Relaxed structures: Pm-3m CoGa(110) on Fm-3m MgO(100)

3 cells of CoGa(110) on 4 of MgO(100), with [1-10] along [001]; the film is strained by +4.3% and −1.6% in the plane and −0.3% along its normal. The learned potential PET-MAD placed the film on the substrate, for up to three pairs of terminations. DFT then relaxed up to 6 Å on each side of the interface, with the rest of the substrate held and the rest of the film rigid, and the same atoms of each slab alone.

The interface (18 Co, 18 Ga, 36 Mg and 36 O atoms), relaxed in r2SCAN+rVV10:
108
Lattice="2.9591 2.9591 0 -5.9181 5.9181 0 0 0 43.2" pbc="T T F"
O 1.477 1.479 6.76
Mg -0.003 2.959 6.776
Mg 2.956 2.959 6.776
O -1.482 4.438 6.76
O 1.477 4.438 6.76
Mg -2.962 5.918 6.776
Mg -0.003 5.918 6.776
O -1.482 7.397 6.76
Mg 1.477 1.479 8.864
O -0.003 2.958 8.883
O 2.956 2.958 8.883
Mg -1.482 4.439 8.864
Mg 1.477 4.439 8.864
O -2.962 5.918 8.883
O -0.003 5.918 8.883
Mg -1.482 7.397 8.864
O 1.478 1.479 10.976
Mg -0.002 2.959 10.959
Mg 2.957 2.959 10.959
O -1.481 4.438 10.976
O 1.478 4.438 10.976
Mg -2.961 5.918 10.959
Mg -0.002 5.918 10.959
O -1.481 7.397 10.976
O 0 0 13.059
Mg -1.48 1.48 13.059
Mg 1.48 1.48 13.059
O -2.959 2.959 13.059
O 0 2.959 13.059
Mg -4.439 4.439 13.059
Mg -1.479 4.439 13.059
O -2.959 5.918 13.059
Mg 0 0 15.151
O -1.48 1.48 15.151
O 1.48 1.48 15.151
Mg -2.959 2.959 15.151
Mg 0 2.959 15.151
O -4.439 4.439 15.151
O -1.479 4.439 15.151
Mg -2.959 5.918 15.151
O 0 0 17.244
Mg -1.48 1.48 17.244
Mg 1.48 1.48 17.244
O -2.959 2.959 17.244
O 0 2.959 17.244
Mg -4.439 4.439 17.244
Mg -1.479 4.439 17.244
O -2.959 5.918 17.244
Mg 0 0 19.342
O -1.479 1.479 19.343
O 1.478 1.481 19.344
Mg -2.959 2.959 19.342
Mg 0 2.959 19.345
O -4.439 4.439 19.343
O -1.478 4.438 19.344
Mg -2.959 5.918 19.347
O -0.011 0.011 21.445
Mg -1.48 1.48 21.441
Mg 1.48 1.479 21.448
O -2.949 2.948 21.441
Mg -4.439 4.439 21.444
Mg -1.48 4.439 21.447
O -2.961 5.92 21.443
O 0.002 2.957 21.459
Mg -2.971 2.971 23.523
O -4.441 4.44 23.502
Mg -5.907 5.907 23.524
O -1.478 1.477 23.627
O 1.462 1.497 23.575
Mg -0.002 2.96 23.599
O -1.463 4.422 23.551
Mg -2.958 5.917 23.612
Ga 1.513 4.404 26.031
Co 1.079 1.883 26.3
Co -0.996 3.95 26.338
Ga -5.324 5.324 26.324
Ga -0.5 6.415 26.342
Co -2.911 5.868 26.553
Ga 0.046 2.912 28.226
Co 2.491 3.426 28.323
Co 0.557 5.361 28.333
Ga -1.909 4.867 28.379
Ga -3.925 6.883 28.362
Co -1.438 7.355 28.432
Co 1.013 1.945 30.326
Co -0.924 3.882 30.33
Ga 1.524 4.393 30.316
Ga -0.438 6.355 30.337
Ga -2.435 8.352 30.335
Co -2.918 5.876 30.358
Co -0.449 0.449 32.319
Co -2.422 2.421 32.319
Ga 0.043 2.915 32.337
Co -4.394 4.394 32.319
Ga -1.93 4.888 32.337
Ga -3.902 6.861 32.337
Co 1.029 1.928 34.292
Co -0.943 3.901 34.292
Ga 1.522 4.395 34.324
Co -2.916 5.873 34.292
Ga -0.451 6.368 34.324
Ga -2.423 8.341 34.324
Co -0.445 0.455 36.214
Co -2.418 2.428 36.214
Co -4.391 4.4 36.214
Ga 0.048 2.92 36.46
Ga -1.924 4.893 36.46
Ga -3.897 6.865 36.46

The strained slab of Pm-3m CoGa(110) alone (18 Co and 18 Ga atoms), relaxed in r2SCAN+rVV10:
36
Lattice="2.9591 2.9591 0 -5.9181 5.9181 0 0 0 24" pbc="T T F"
Ga -1.432 1.44 6.876
Ga -3.405 3.413 6.876
Ga -5.377 5.385 6.876
Co 1.033 1.933 7.122
Co -0.94 3.906 7.122
Co -2.912 5.879 7.122
Ga 0.042 2.916 9.013
Co 2.509 3.407 9.041
Ga -1.931 4.888 9.013
Co 0.536 5.38 9.041
Ga -3.903 6.861 9.013
Co -1.437 7.353 9.041
Ga -1.436 1.436 10.996
Co 1.03 1.929 11.017
Ga -3.409 3.409 10.996
Co -0.942 3.901 11.017
Ga -5.381 5.381 10.996
Co -2.915 5.874 11.017
Co -0.449 0.449 12.984
Co -2.421 2.421 12.984
Ga 0.043 2.915 13.002
Co -4.394 4.394 12.984
Ga -1.929 4.888 13.002
Ga -3.902 6.861 13.002
Ga -1.437 1.436 14.989
Co 1.03 1.928 14.957
Ga -3.409 3.409 14.989
Co -0.943 3.901 14.957
Ga -5.382 5.382 14.989
Co -2.916 5.873 14.957
Co -0.445 0.455 16.878
Co -2.418 2.428 16.878
Co -4.391 4.4 16.878
Ga 0.049 2.92 17.124
Ga -1.924 4.893 17.124
Ga -3.897 6.865 17.124
